Relaxed structures: amorphous SiO2/HfO2 with an oxide layer of 75% W and 25% Gd

Each slab has the added oxide between SiO2 below and HfO2 above. Learned potentials melted, quenched and relaxed it. DFT then relaxed only its middle, for up to 12 steps.

A slab (Gd2Hf24O117Si24W6), relaxed in r2SCAN:
173
Lattice="10.5 0 0 0 10.5 0 0 0 31" pbc="T T F"
O 6.931 1.698 5.482
O 6.355 4.455 5.712
O 7.755 9.486 5.706
O 8.863 3.273 5.831
O 6.727 7.056 5.981
Si 7.271 3.165 6.126
O 9.401 7.14 6.069
Si 6.895 0.259 6.284
O 0.881 2.665 6.319
O 5.298 10.439 6.286
O 4.234 6.1 6.396
Si 8.002 7.991 6.368
Si 5.842 5.8 6.527
O 1.516 6.285 6.535
O 3.029 1.208 6.904
O 3.01 3.944 6.926
Si 10.006 3.238 6.968
Si 2.876 5.554 7.12
Si 10.464 6.344 7.075
Si 2.219 2.569 7.238
O 10.113 4.796 7.414
Si 4.367 0.51 7.489
O 7.133 3.147 7.739
O 7.339 0.576 7.842
O 8.03 8.326 7.953
O 6.109 5.636 8.114
O 9.803 2.257 8.287
O 5.075 1.674 8.392
O 10.271 7.116 8.499
O 4.183 9.731 8.452
Si 6.678 1.872 8.609
O 2.779 5.827 8.72
O 1.797 2.549 8.818
Si 8.895 7.682 9.158
Si 0.419 1.888 9.425
Si 6.256 6.386 9.526
O 5.216 7.634 9.546
O 0.628 0.279 9.561
O 7.831 6.646 9.814
Si 4.224 8.911 9.856
O 7.051 1.991 10.136
O 2.602 8.909 10.124
Si 2.661 5.526 10.303
O 9.238 8.723 10.321
O 5.939 5.264 10.649
O 1.103 5.442 10.723
Si 1.627 10.094 10.688
O 10.466 2.552 10.842
O 3.493 4.138 10.816
O 4.896 9.577 11.193
O 2.409 0.849 11.29
O 3.398 6.61 11.254
Si 4.893 4.558 11.599
Si 6.978 2.327 11.693
Si 9.831 8.593 11.821
O 0.736 9.364 11.837
O 5.511 3.046 12.016
O 8.189 3.306 12.059
Si 9.787 3.025 12.24
Si 0.562 5.803 12.229
O 9.993 7.023 12.207
O 7.103 0.95 12.489
Gd 3.409 1.992 12.681
O 10.397 4.423 12.764
Si 4.8 9.424 12.836
O 8.829 9.351 12.826
O 4.567 5.311 12.978
Si 3.426 6.553 13.014
O 1.81 6.229 13.147
O 3.938 8.106 13.213
O 9.917 1.812 13.332
O 6.318 9.188 13.44
Si 7.575 10.182 13.373
O 4.261 0.279 13.498
O 2.615 3.501 14.192
O 8.07 0.327 14.828
O 3.47 6.342 14.858
O 0.523 10.366 15
W 9.792 1.13 15.165
O 10.269 2.87 15.607
W 2.759 3.505 15.991
O 5.234 8.348 16.009
O 2.364 8.731 16.104
W 3.673 7.541 16.179
O 2.401 1.859 16.322
O 8.834 5.748 16.308
O 4.527 3.545 16.406
O 8.955 8.708 16.722
O 5.997 1.216 16.936
O 7.66 3.358 16.895
O 9.75 0.779 16.985
O 1.509 4.527 16.996
Hf 0.522 9.391 17.012
Hf 9.601 4.005 17.135
Gd 6.674 9.534 17.275
O 0.472 7.414 17.353
W 8.906 7.034 17.613
W 6.089 2.833 17.686
O 3.499 6.531 17.681
O 7.161 7.286 17.791
O 1.774 0.17 17.91
O 5.766 4.855 18.067
O 9.956 5.496 18.453
O 4.585 9.654 18.639
Hf 1.436 6.144 18.681
O 9.697 2.837 18.787
O 4.5 2.427 18.912
O 10.195 9.638 18.922
Hf 3.409 0.684 19.066
Hf 0.316 1.095 19.122
O 6.924 2.543 19.302
W 4.794 5.582 19.393
O 7.176 9.781 19.35
O 1.814 2.462 19.495
O 1.959 7.805 19.512
O 3.006 5.027 19.625
O 9.003 7.451 19.636
O 5.279 7.24 19.797
O 1.928 0.132 20.413
Hf 8.797 9.435 20.463
O 9.379 0.874 20.567
O 0.782 5.585 20.647
Hf 5.478 9.15 20.588
O 4.771 0.555 20.747
Hf 8.768 2.906 20.72
O 5.446 4.626 20.695
O 8.437 4.859 20.666
Hf 5.337 2.439 21.007
Hf 1.849 3.758 20.965
Hf 1.864 8.836 21.119
Hf 9.493 6.314 21.226
O 0.064 3.187 21.628
O 10.414 8.38 21.616
O 3.748 8.598 21.609
O 7.2 8.7 21.6
O 7.113 2.755 21.747
O 3.587 3.137 21.665
O 1.876 1.728 23.289
O 5.378 1.729 23.289
O 8.874 1.722 23.286
O 1.87 6.977 23.287
O 5.376 6.979 23.284
O 8.879 6.972 23.285
O 8.876 4.248 23.481
O 1.876 4.253 23.478
O 5.375 4.255 23.475
O 1.876 9.503 23.478
O 5.375 9.505 23.476
O 8.877 9.499 23.478
Hf 0.126 3.134 23.77
Hf 3.626 3.138 23.77
Hf 7.125 3.135 23.771
Hf 0.125 8.383 23.771
Hf 3.624 8.389 23.767
Hf 7.125 8.386 23.766
Hf 1.876 0.47 24.871
Hf 5.377 0.471 24.869
Hf 8.876 0.468 24.869
Hf 1.875 5.721 24.869
Hf 5.376 5.722 24.866
Hf 8.876 5.72 24.869
O 0.123 1.76 25.241
O 3.626 1.762 25.241
O 7.126 1.762 25.245
O 0.123 7.01 25.246
O 3.624 7.013 25.237
O 7.125 7.013 25.237
O 0.127 4.569 25.296
O 3.626 4.572 25.295
O 7.123 4.572 25.296
O 0.126 9.819 25.297
O 3.627 9.821 25.297
O 7.125 9.82 25.293

A slab (Gd2Hf24O117Si24W6), relaxed in r2SCAN:
173
Lattice="10.5 0 0 0 10.5 0 0 0 31" pbc="T T F"
O 0.493 5.216 5.421
O 2.573 7.153 5.608
O 10.473 7.84 5.863
O 10.097 2.412 6.024
Si 1.056 6.641 6.046
O 5.292 7.533 6.128
O 3.752 9.564 6.161
O 7.954 8.522 6.274
Si 0.107 3.94 6.413
O 7.368 5.939 6.488
Si 3.743 7.962 6.461
O 5.491 1.182 6.627
Si 6.806 7.455 6.744
Si 9.496 8.738 6.816
O 10.063 10.273 6.751
O 2.925 1.389 6.899
Si 4.159 0.345 7.053
Si 9.605 1.288 7.132
O 1.523 3.655 7.117
O 8.011 1.134 7.161
O 6.892 3.44 7.281
O 9.396 4.462 7.35
Si 7.82 4.749 7.514
Si 6.64 1.864 7.558
O 1.114 6.364 7.638
Si 2.595 2.684 7.79
O 3.295 7.754 8.025
O 3.906 3.559 8.109
O 6.683 7.696 8.356
O 9.544 8.254 8.377
O 10.08 1.79 8.626
O 5.128 5.672 8.577
O 4.412 10.347 8.589
Si 2.109 6.927 8.77
O 7.615 5.301 9.032
O 6.284 1.548 9.123
O 2.072 2.208 9.226
Si 4.027 4.717 9.23
Si 6.416 6.373 9.24
O 2.714 5.631 9.517
Si 5.243 0.504 9.802
Si 0.562 2.34 9.778
O 1.272 7.901 9.754
Si 10.138 7.868 9.868
O 0.264 3.874 10.21
O 9.809 6.366 10.419
O 4.409 4.125 10.678
O 5.997 9.858 10.653
O 4.221 1.239 10.81
O 6.266 6.649 10.794
O 0.501 1.346 11.028
O 9.628 8.925 10.999
Si 9.866 4.894 11.11
O 8.485 4.217 11.515
Si 4.129 4.235 12.27
Si 6.165 9.692 12.262
Si 4.061 1.275 12.42
Si 6.086 6.649 12.393
Si 9.262 9.469 12.493
Si 0.914 1.187 12.574
O 2.571 4.46 12.636
O 7.733 10.043 12.559
O 0.073 5.037 12.682
O 5.723 8.198 12.71
O 2.509 0.897 12.786
O 4.996 5.502 12.803
O 4.467 2.777 12.914
O 10.388 0.018 13.044
O 5.138 0.212 13.007
O 7.442 6.287 13.199
O 0.614 2.623 13.29
Si 1.232 4.14 13.465
Gd 8.402 4.269 13.64
O 9.236 8.248 13.568
O 7.081 2.827 14.548
W 8.187 7.392 14.89
O 1.378 4.358 15.064
O 8.776 5.754 15.276
O 6.543 7.699 15.278
O 5.262 1.27 15.888
O 4.926 4.146 15.877
O 0.509 1.985 16.057
W 6.1 2.835 16.087
O 8.914 8.394 16.309
W 1.161 3.388 16.794
O 7.696 3.563 16.974
O 2.924 2.819 17.103
O 10.106 4.421 17.116
O 4.614 6.306 17.522
Gd 4.151 0.853 17.817
O 8.036 6.367 17.833
Hf 4.058 4.487 17.893
O 0.203 6.875 17.875
O 5.579 2.738 18.025
O 2.821 9.583 17.952
O 0.003 9.678 18.022
W 8.561 4.732 18.136
O 2.143 5.052 18.125
W 9.52 8.201 18.081
O 5.566 9.571 18.081
Hf 4.237 8.069 18.224
O 0.703 2.714 18.617
O 8.162 8.516 19.323
O 7.444 4.178 19.539
O 2.594 7.655 19.464
Hf 1.515 9.559 19.534
O 9.78 4.952 19.623
O 2.47 1.055 19.68
Hf 1.162 6.053 19.73
O 4.478 4.109 19.822
O 5.035 0.854 19.941
O 7.516 0.935 19.885
O 0.062 7.965 20
O 5.146 7.954 19.988
Hf 6.366 9.677 20.074
O 0.062 0.702 20.195
Hf 6.275 2.595 20.235
W 1.131 2.322 20.371
O 1.65 4.154 20.468
O 2.58 9.53 21.274
Hf 8.905 0.768 21.448
O 2.433 6.186 21.385
O 7.769 6.32 21.428
Hf 3.726 0.734 21.484
Hf 3.498 4.423 21.54
Hf 8.726 4.665 21.454
Hf 3.777 7.706 21.452
Hf 9.044 7.909 21.468
O 7.771 2.747 21.604
O 7.725 9.539 21.585
O 10.303 2.622 21.731
O 2.465 2.36 21.767
O 5.019 2.592 21.882
O 10.269 6.08 21.883
O 5.069 9.648 21.89
O 4.825 6.014 21.972
O 10.165 9.613 22.021
O 9.095 4.351 23.546
O 9.093 7.85 23.547
O 9.094 0.849 23.55
O 3.844 0.852 23.554
O 3.844 4.356 23.557
O 3.843 7.852 23.557
O 6.373 0.848 23.741
O 6.374 4.349 23.742
O 6.37 7.846 23.748
O 1.124 0.849 23.754
O 1.125 4.347 23.751
O 1.124 7.85 23.752
Hf 0.011 2.598 24.036
Hf 5.259 2.598 24.032
Hf 0.011 6.098 24.032
Hf 5.256 6.096 24.04
Hf 0.01 9.598 24.035
Hf 5.259 9.598 24.034
Hf 2.598 0.848 25.142
Hf 7.844 0.846 25.132
Hf 2.596 4.348 25.143
Hf 7.847 4.346 25.131
Hf 2.596 7.849 25.144
Hf 7.848 7.845 25.133
O 3.894 2.602 25.509
O 9.142 2.601 25.506
O 3.893 6.099 25.518
O 9.143 6.096 25.503
O 3.895 9.601 25.513
O 9.143 9.595 25.507
O 1.451 2.599 25.568
O 6.7 2.596 25.555
O 1.45 6.099 25.563
O 6.701 6.094 25.561
O 1.452 9.599 25.567
O 6.702 9.599 25.556

A slab (Gd2Hf24O117Si24W6), relaxed in r2SCAN:
173
Lattice="10.5 0 0 0 10.5 0 0 0 30" pbc="T T F"
O 1.396 0.926 5.113
O 4.021 1.155 5.155
O 2.792 8.955 5.16
O 6.609 2.054 5.309
O 0.823 3.657 5.418
Si 2.76 0.124 5.573
O 9.337 1.757 5.56
O 4.261 6.503 5.61
O 4.731 3.863 5.683
Si 0.438 2.083 5.803
Si 5.057 2.26 5.841
O 1.676 6.366 6.008
Si 2.963 7.455 5.991
O 9.622 5.495 6.22
Si 7.914 2.068 6.314
Si 0.707 5.04 6.357
Si 5.08 5.308 6.408
O 6.716 5.609 6.421
O 9.948 9.523 6.681
O 8.079 3.522 7.018
Si 8.201 5.135 6.99
O 2.84 0.066 7.192
O 0.707 1.94 7.385
O 7.493 1.018 7.504
O 5.08 1.998 7.454
O 3.342 8.028 7.468
O 5.368 9.921 7.767
O 1.086 4.467 7.869
O 4.499 5.243 7.938
Si 3.788 9.513 7.961
Si 9.175 9.49 7.984
Si 6.01 0.874 8.183
O 8.447 5.785 8.447
O 8.081 8.393 8.4
Si 0.792 3.009 8.588
O 6.115 6.864 9.161
Si 7.714 7.032 9.212
Si 4.834 5.893 9.337
O 9.498 10.351 9.285
O 3.595 9.454 9.579
O 1.958 2.509 9.677
O 6.06 1.127 9.791
O 10.172 3.025 9.81
O 3.586 6.762 9.873
O 5.142 4.663 10.319
Si 3.659 8.207 10.595
O 8.111 7.173 10.765
Si 9.438 0.189 10.865
Si 0.818 2.372 10.873
O 0.35 0.862 11.246
O 8.262 1.24 11.19
Si 6.683 1.48 11.263
O 0.059 7.214 11.426
O 5.05 8.138 11.449
O 2.426 8.336 11.614
O 9.129 9.389 11.743
O 6.495 3.016 11.756
Si 5.582 4.356 11.829
Si 9.111 7.765 11.912
O 2.056 5.734 12.225
Si 1.448 7.201 12.21
O 1.214 3.053 12.265
O 6.041 0.457 12.394
O 6.247 5.786 12.372
O 4.316 3.975 12.746
Si 5.556 7.235 12.689
Hf 2.479 4.16 13.275
O 8.794 7.455 13.434
O 6.342 8.424 13.549
O 4.294 6.803 13.587
Si 6.051 10.067 13.731
O 1.173 7.731 13.758
O 4.614 10.093 14.526
O 2.167 10.148 14.821
O 2.489 5.377 14.902
O 7.137 10.448 14.859
O 3.078 2.829 14.979
Si 3.669 6.425 15.014
Gd 8.074 8.322 15.305
W 1.155 8.721 15.295
O 10.056 9.4 15.279
O 3.264 7.895 15.574
O 7.289 6.212 15.803
O 10.127 5.045 15.885
O 4.787 5.847 16.024
O 6.887 3.502 16.125
W 3.741 9.691 16.149
O 0.989 7.252 16.509
W 3.266 2.699 16.722
W 6.337 5.068 16.707
O 3.973 0.982 16.77
Gd 7.144 0.96 16.929
O 5.124 9.084 17.096
O 2.102 9.443 17.108
O 4.672 3.704 17.246
W 10.225 6.08 17.244
O 8.91 7.316 17.217
O 1.684 3.241 17.332
O 8.304 9.751 17.328
O 8.792 2.204 17.681
O 8.682 4.866 18.098
O 6.215 5.354 18.587
O 0.59 5.329 18.788
O 6.351 0.181 18.899
O 3.43 2.427 18.994
O 0.069 7.774 19.01
W 8.665 3.324 19.081
O 3.461 7.755 19.056
O 6.96 7.978 19.134
Hf 8.835 8.911 19.051
O 0.069 10.304 19.081
O 6.826 2.792 19.156
O 3.443 10.219 19.163
O 3.389 4.955 19.26
Hf 1.758 8.974 19.337
O 10.43 2.84 19.445
Hf 5.166 8.939 19.364
Hf 1.78 3.672 19.461
Hf 5.016 3.714 19.474
Hf 6.992 6.392 20.495
Hf 3.427 1.024 20.621
Hf 10.43 1.039 20.605
Hf 6.815 1.067 20.611
Hf 0.024 6.361 20.582
Hf 3.467 6.422 20.607
O 8.595 2.088 20.698
O 8.579 4.78 20.723
O 8.761 7.341 20.719
O 1.729 2.133 20.833
O 5.227 7.435 20.826
O 1.708 7.473 20.85
O 8.575 10.108 20.838
O 5.104 2.205 20.877
O 5.278 4.927 21.033
O 1.575 4.894 21.081
O 1.681 10.129 21.054
O 5.197 10.117 21.077
O 3.424 0.755 22.675
O 6.914 0.756 22.676
O 10.414 0.755 22.673
O 3.422 6.004 22.674
O 6.916 6.006 22.674
O 10.418 6.007 22.673
O 3.421 3.474 22.864
O 6.923 3.476 22.866
O 10.418 3.475 22.862
O 3.418 8.726 22.873
O 6.912 8.725 22.875
O 10.414 8.727 22.876
Hf 1.67 4.59 23.151
Hf 5.171 4.592 23.151
Hf 8.67 4.59 23.152
Hf 1.666 9.838 23.157
Hf 5.166 9.842 23.162
Hf 8.663 9.839 23.159
Hf 3.418 2.003 24.258
Hf 6.918 2.004 24.26
Hf 10.417 2.003 24.256
Hf 6.913 7.25 24.263
Hf 10.415 7.249 24.262
Hf 3.417 7.25 24.262
O 1.666 0.704 24.629
O 5.167 0.707 24.639
O 8.664 0.704 24.632
O 1.666 5.95 24.629
O 5.167 5.952 24.633
O 8.667 5.952 24.631
O 1.667 3.146 24.676
O 8.671 3.148 24.682
O 5.169 3.15 24.677
O 1.666 8.393 24.685
O 5.163 8.397 24.691
O 8.662 8.394 24.687

A slab (Gd2Hf24O117Si24W6), relaxed in r2SCAN:
173
Lattice="10.5 0 0 0 10.5 0 0 0 30" pbc="T T F"
O 1.267 0.123 5.013
O 0.49 7.967 5.117
O 6.557 0.323 5.207
O 2.345 2.781 5.185
O 3.813 0.568 5.325
O 9.202 10.196 5.254
O 9.549 5.747 5.505
Si 2.338 1.19 5.642
O 5.148 8.707 5.614
Si 0.176 9.542 5.585
O 1.743 5.409 5.67
O 7.135 4.186 5.831
O 4.388 4.452 5.898
Si 0.481 6.482 5.903
O 7.004 6.656 5.926
Si 5.132 10.328 5.87
Si 2.765 4.144 6.04
Si 7.849 10.387 6.138
Si 8.097 5.47 6.206
Si 6.256 7.944 6.545
Si 5.749 4.013 6.721
O 7.51 8.94 6.809
O 1.971 1.234 7.226
O 0.181 9.492 7.199
O 5.652 2.505 7.275
O 7.8 0.941 7.4
O 5.297 0.058 7.496
O 0.517 6.892 7.477
O 2.685 3.723 7.61
O 8.501 5.274 7.782
O 5.387 7.601 7.876
Si 6.307 1.23 8.047
O 5.978 4.854 8.112
Si 0.326 8.301 8.267
Si 2.272 2.344 8.355
Si 7.352 5.183 8.918
O 1.616 8.646 9.202
O 3.377 1.66 9.347
O 9.535 8.187 9.253
O 1.087 2.827 9.361
Si 5.575 7.324 9.464
O 6.4 1.377 9.62
O 7.01 6.579 9.643
O 4.331 6.446 10.009
O 7.735 4.14 10.07
O 5.737 8.603 10.458
O 2.291 4.928 10.605
Si 1.445 3.537 10.793
Si 1.735 8.904 10.807
Si 3.227 1.246 10.924
Si 9.546 7.923 10.868
Si 3.204 6.164 11.123
O 9.916 6.373 11.116
O 2.555 10.27 11.107
Si 6.274 1.294 11.23
O 2.44 7.577 11.441
O 0.229 8.917 11.427
O 4.692 1.29 11.6
O 2.328 2.422 11.606
O 0.084 3.86 11.552
Si 7.342 4.03 11.644
O 8.151 8.212 11.611
Si 6.702 8.898 11.745
O 6.961 10.471 11.793
O 7.12 2.468 11.916
O 5.886 4.742 11.94
Si 9.981 5.201 12.254
O 8.44 4.748 12.585
O 3.673 5.807 12.652
O 5.949 8.458 13.115
O 0.403 5.672 13.458
W 5.162 4.828 13.714
O 6.007 3.451 14.276
O 6.054 6.245 14.443
Gd 2.135 6.439 14.396
Si 5.724 7.874 14.598
O 8.587 1.169 14.792
O 3.674 4.61 14.815
O 1.835 8.631 14.838
O 4.245 7.978 15.197
O 6.88 8.439 15.629
O 2.26 2.581 16.206
W 2.773 9.286 16.234
W 8.255 1.583 16.419
O 1.984 5.452 16.444
O 9.599 6.106 16.443
O 7.717 3.326 16.488
O 4.23 10.403 16.465
W 3.116 4.1 16.84
O 1.559 10.471 16.846
O 4.825 2.965 16.863
O 6.842 0.615 17.009
O 6.962 6.17 16.982
W 7.527 7.857 17.296
O 9.745 1.216 17.405
O 0.1 3.603 17.388
O 4.538 5.312 17.377
O 9.072 8.823 17.448
O 2.755 8.094 17.557
Hf 1.197 1.788 17.723
Hf 6.342 4.306 17.699
Hf 5.036 1.183 17.858
W 9.866 5.147 17.864
O 6.262 8.429 18.463
O 2.595 3.701 18.561
Gd 4.319 7.054 18.731
O 3.119 1.271 18.771
O 8.334 4.544 18.754
O 8.519 6.938 18.844
O 6.196 2.751 18.901
O 0.628 5.921 18.979
Hf 9.726 8.539 19.457
O 6.038 5.603 19.595
O 1.061 9.309 19.647
O 5.606 0.497 19.689
O 0.777 2.125 19.757
O 8.233 9.475 20.106
Hf 2.767 2.404 20.41
O 3.404 5.876 20.379
O 4.304 8.717 20.373
O 8.468 2.123 20.518
Hf 8.107 5.855 20.581
Hf 6.352 9.342 20.735
Hf 6.502 2.173 20.787
O 9.8 7.094 20.933
Hf 2.501 9.293 20.925
O 4.522 3.252 20.964
Hf 0.993 5.844 20.992
O 9.736 4.586 21.067
Hf 10.11 2.681 21.238
Hf 5.013 5.163 21.242
O 2.375 0.706 21.534
O 1.722 3.916 21.515
O 6.984 4.197 21.543
O 6.955 7.354 21.463
O 1.895 7.538 21.634
O 6.898 0.459 21.726
O 0.536 2.275 23.188
O 5.782 2.281 23.193
O 0.528 5.779 23.192
O 5.78 5.775 23.178
O 0.529 9.27 23.194
O 5.783 9.271 23.187
O 3.06 2.273 23.387
O 8.309 2.277 23.381
O 3.054 5.775 23.38
O 8.307 5.777 23.391
O 3.057 9.273 23.381
O 8.308 9.278 23.394
Hf 1.945 0.523 23.673
Hf 7.196 0.527 23.677
Hf 1.944 4.024 23.671
Hf 7.193 4.028 23.672
Hf 1.939 7.524 23.675
Hf 7.195 7.526 23.672
Hf 4.528 2.275 24.776
Hf 9.78 2.277 24.77
Hf 4.53 5.774 24.763
Hf 9.778 5.776 24.779
Hf 4.529 9.272 24.769
Hf 9.78 9.276 24.781
O 0.573 0.526 25.143
O 5.822 0.524 25.145
O 0.573 4.028 25.143
O 5.822 4.031 25.144
O 5.821 7.521 25.14
O 3.382 0.522 25.2
O 8.633 0.533 25.205
O 3.382 4.026 25.197
O 8.631 4.025 25.201
O 0.572 7.527 25.153
O 3.381 7.524 25.196
O 8.63 7.527 25.206

A slab (Gd2Hf24O117Si24W6), relaxed in r2SCAN:
173
Lattice="10.5 0 0 0 10.5 0 0 0 31" pbc="T T F"
O 7.506 3.908 5.467
O 10.264 2.8 5.745
O 5.923 6.235 5.657
Si 6.281 4.722 6.228
Si 8.931 3.667 6.253
O 4.933 3.802 6.3
O 3.517 6.931 6.286
O 5.306 8.948 6.299
O 1.143 0.468 6.375
O 2.437 2.69 6.381
Si 5.055 7.336 6.523
O 4.754 1.205 6.593
O 9.44 5.187 6.563
Si 0.943 2.064 6.66
O 1.452 8.335 6.781
Si 3.985 2.627 6.93
O 1.377 5.684 7.106
Si 2.263 7.018 7.289
Si 4.836 10.209 7.257
Si 1.723 9.815 7.36
O 8.547 2.899 7.636
O 6.855 5.044 7.718
O 3.308 9.922 7.685
Si 10.419 5.594 7.785
O 5.298 7.05 8.11
O 0.447 2.175 8.23
O 3.798 2.827 8.534
O 10.167 6.987 8.561
O 5.816 10.239 8.563
Si 6.586 6.3 8.702
Si 9.658 3 8.815
O 7.691 7.498 8.767
O 1.031 9.946 8.781
O 2.628 7.058 8.869
O 10.247 4.505 8.967
Si 9.081 7.585 9.595
Si 5.923 0.309 10.118
Si 3.944 2.7 10.111
O 9.595 9.018 10.115
O 9.194 2.439 10.24
O 6.567 5.671 10.199
Si 0.641 9.477 10.249
O 5.199 1.724 10.255
O 7.503 0.473 10.358
Si 2.664 7.192 10.454
O 2.596 2.086 10.777
O 4.266 4.114 10.793
O 8.875 6.71 10.931
O 4.185 7.621 10.859
O 1.575 8.306 10.856
O 0.84 0.228 11.213
Si 8.287 1.548 11.255
O 2.345 5.824 11.252
Si 7.473 6.146 11.483
O 5.371 10.077 11.497
Si 1.91 1.179 11.915
Si 3.462 4.88 11.983
O 7.258 2.513 12.064
O 6.571 7.314 12.185
Si 4.952 7.337 12.271
O 9.158 0.819 12.416
O 7.884 4.998 12.498
O 3.078 0.308 12.627
O 4.487 5.876 12.784
Si 4.495 10.073 12.874
O 2.874 3.81 12.978
O 1.023 1.915 13.102
Si 7.733 3.571 13.214
O 4.461 8.505 13.285
Si 9.953 1.575 13.615
O 9.176 3.015 13.77
O 4.982 0.275 14.308
O 6.63 3.759 14.36
Gd 2.213 3.323 14.867
O 0.797 8.126 14.917
O 10.14 0.801 14.988
O 9.38 5.439 15.326
O 2.917 9.481 15.52
O 4.081 4.475 15.637
O 1.69 5.195 15.877
W 4.087 0.211 16
Hf 6.041 4.584 16.02
O 2.874 1.544 16.242
O 0.223 3.175 16.413
W 1.566 8.116 16.442
O 5.606 1.536 16.602
W 10.385 5.004 16.645
O 3.202 7.25 16.721
O 6.725 6.334 16.76
O 7.419 3.417 16.904
O 8.226 8.668 16.901
Gd 0.028 1.036 17.05
Hf 3.243 5.378 17.309
O 0.508 6.869 17.291
O 8.365 0.968 17.509
O 4.645 9.883 17.506
O 1.199 9.569 17.582
W 6.91 1.912 17.771
O 4.995 4.322 17.855
O 9.142 5.002 18
W 7.62 7.467 17.952
O 1.601 4.628 18.326
O 6.416 8.322 19.059
O 8.948 7.304 19.204
O 6.288 0.771 19.273
O 3.732 5.992 19.311
O 0.021 0.505 19.404
O 6.952 3.103 19.369
O 3.227 8.576 19.507
O 3.225 0.61 19.583
O 10.347 3.131 19.57
O 6.808 5.699 19.608
Hf 4.881 9.734 19.665
Hf 1.607 9.818 19.768
O 3.172 3.495 19.895
Hf 5.097 4.481 19.862
Hf 8.571 4.52 19.91
W 1.345 4.217 20.122
O 10.4 5.461 20.288
O 1.183 8.114 20.836
Hf 3.313 7.091 20.935
Hf 10.138 1.607 21.059
Hf 6.844 1.715 21.09
Hf 3.365 1.866 21.144
Hf 6.717 7.157 21.123
Hf 9.867 7.29 21.127
O 5.159 2.932 21.229
O 5.019 8.273 21.184
O 8.512 2.981 21.259
O 1.425 2.825 21.427
O 1.98 5.463 21.427
O 1.494 0.327 21.549
O 5.006 0.406 21.485
O 8.468 0.505 21.532
O 4.984 5.73 21.527
O 8.269 8.324 21.464
O 8.372 5.734 21.567
O 3.24 1.555 23.182
O 6.741 1.559 23.182
O 10.241 1.554 23.183
O 3.239 6.802 23.166
O 6.737 6.806 23.166
O 10.243 6.803 23.169
O 3.24 4.273 23.367
O 6.742 4.278 23.369
O 10.244 4.273 23.365
O 3.239 9.528 23.373
O 6.742 9.531 23.377
O 10.24 9.527 23.373
Hf 1.492 5.39 23.648
Hf 4.99 5.389 23.648
Hf 8.494 5.389 23.646
Hf 1.49 0.142 23.665
Hf 4.99 0.142 23.664
Hf 8.492 0.143 23.667
Hf 3.241 2.805 24.765
Hf 6.742 2.807 24.764
Hf 10.243 2.807 24.764
Hf 3.239 8.048 24.755
Hf 6.74 8.049 24.755
Hf 10.24 8.051 24.757
O 1.494 1.508 25.141
O 4.992 1.507 25.14
O 8.492 1.51 25.141
O 1.494 6.753 25.125
O 4.989 6.752 25.123
O 8.489 6.755 25.119
O 1.491 3.952 25.183
O 4.99 3.95 25.18
O 8.494 3.952 25.179
O 1.488 9.195 25.186
O 4.989 9.193 25.185
O 8.491 9.195 25.188
